Relaxed structures: Fm-3m Pt(111) on P63/mmc GaS(0001)

7 cells of Pt(111) on 4 of GaS(0001), with [3-1-2] along [11-20]; the film is strained by −2.8% and −2.8% in the plane and +3.9% along its normal. The learned potential PET-MAD placed the film on the substrate, for up to three pairs of terminations. DFT then relaxed up to 6 Å on each side of the interface, with the rest of the substrate held and the rest of the film rigid, and the same atoms of each slab alone.

The interface (Ga24Pt42S24), relaxed in r2SCAN+rVV10:
90
Lattice="7.1568 0 0 -3.5784 6.198 0 0 0 48" pbc="T T F"
S 0 2.069 6.769
S 3.578 2.069 6.769
S -1.789 5.168 6.769
S 1.789 5.168 6.769
Ga 1.789 1.036 7.849
Ga 5.368 1.036 7.849
Ga 0 4.135 7.849
Ga 3.578 4.135 7.849
Ga 1.791 1.032 10.295
Ga 5.37 1.032 10.295
Ga 0.002 4.131 10.295
Ga 3.58 4.131 10.295
S 0 2.066 11.371
S 3.578 2.066 11.371
S -1.789 5.165 11.371
S 1.789 5.165 11.371
S 1.789 1.033 14.523
S 5.368 1.033 14.523
S 0 4.132 14.523
S 3.578 4.132 14.523
Ga 0 2.066 15.596
Ga 3.578 2.066 15.596
Ga -1.789 5.165 15.596
Ga 1.789 5.165 15.596
Ga 0 2.066 18.033
Ga 3.578 2.066 18.033
Ga -1.789 5.165 18.033
Ga 1.789 5.165 18.033
S 1.789 1.033 19.107
S 5.368 1.033 19.107
S 0 4.132 19.107
S 3.578 4.132 19.107
S 0 2.066 22.258
S 3.578 2.066 22.258
S -1.789 5.165 22.258
S 1.789 5.165 22.258
Ga 5.371 1.041 23.321
Ga -0.009 4.133 23.321
Ga 3.583 4.124 23.317
Ga 1.79 1.032 23.363
Ga 5.402 1.03 25.746
Ga 3.551 4.096 25.741
Ga -0.019 4.165 25.746
Ga 1.783 1.032 25.835
S 1.789 5.165 26.839
S 3.637 2.031 26.904
S -0.011 2.137 26.903
S -1.858 5.121 26.895
Pt 4.29 1.894 29.286
Pt -0.279 2.744 29.273
Pt -2.295 4.583 29.265
Pt 6.357 0.1 29.404
Pt 2.268 3.674 29.448
Pt 0.243 5.436 29.436
Pt 1.765 1.012 29.476
Pt 5.315 1.004 31.74
Pt -1.31 3.644 31.676
Pt 2.774 0.104 31.831
Pt 0.716 1.884 31.807
Pt 3.288 2.762 31.79
Pt 1.241 4.536 31.835
Pt 3.805 5.41 31.76
Pt 6.319 0.078 34.132
Pt 4.277 1.843 34.135
Pt -0.335 2.737 34.134
Pt -2.37 4.497 34.113
Pt 1.715 0.959 34.172
Pt 2.233 3.616 34.174
Pt 0.183 5.386 34.172
Pt 5.134 0.774 36.524
Pt 0.533 1.66 36.524
Pt 3.089 2.545 36.524
Pt -1.512 3.431 36.524
Pt 1.044 4.316 36.524
Pt 3.6 5.202 36.524
Pt -1 6.087 36.524
Pt 1.048 0.181 38.869
Pt 3.604 1.066 38.869
Pt -0.997 1.952 38.869
Pt 1.559 2.837 38.869
Pt 4.115 3.722 38.869
Pt -0.486 4.608 38.869
Pt 2.07 5.493 38.869
Pt 6.668 0.473 41.258
Pt 2.067 1.359 41.258
Pt 4.623 2.244 41.258
Pt 0.022 3.13 41.258
Pt 2.578 4.015 41.258
Pt -2.023 4.901 41.258
Pt 0.533 5.786 41.258

The strained slab of Fm-3m Pt(111) alone (Pt42), relaxed in r2SCAN+rVV10:
42
Lattice="7.1568 0 0 -3.5784 6.198 0 0 0 25.6" pbc="T T F"
Pt 6.599 0.379 6.885
Pt 1.998 1.264 6.885
Pt 4.554 2.15 6.885
Pt -0.047 3.035 6.885
Pt 2.509 3.92 6.885
Pt -2.092 4.806 6.885
Pt 0.464 5.691 6.885
Pt 2.85 0.192 9.282
Pt 5.406 1.077 9.282
Pt 0.805 1.963 9.282
Pt 3.361 2.848 9.282
Pt -1.239 3.734 9.282
Pt 1.317 4.619 9.282
Pt 3.873 5.504 9.282
Pt 6.343 0.102 11.642
Pt 1.742 0.988 11.642
Pt 4.298 1.873 11.642
Pt -0.303 2.759 11.642
Pt 2.254 3.644 11.642
Pt -2.347 4.529 11.642
Pt 0.209 5.415 11.642
Pt 5.143 0.781 14.009
Pt 0.542 1.666 14.009
Pt 3.098 2.552 14.009
Pt -1.503 3.437 14.009
Pt 1.053 4.322 14.009
Pt 3.609 5.208 14.009
Pt -0.992 6.093 14.009
Pt 1.056 0.187 16.354
Pt 3.612 1.072 16.354
Pt -0.988 1.958 16.354
Pt 1.568 2.843 16.354
Pt 4.124 3.729 16.354
Pt -0.477 4.614 16.354
Pt 2.079 5.5 16.354
Pt 6.677 0.48 18.743
Pt 2.076 1.365 18.743
Pt 4.632 2.25 18.743
Pt 0.031 3.136 18.743
Pt 2.587 4.021 18.743
Pt -2.014 4.907 18.743
Pt 0.542 5.792 18.743
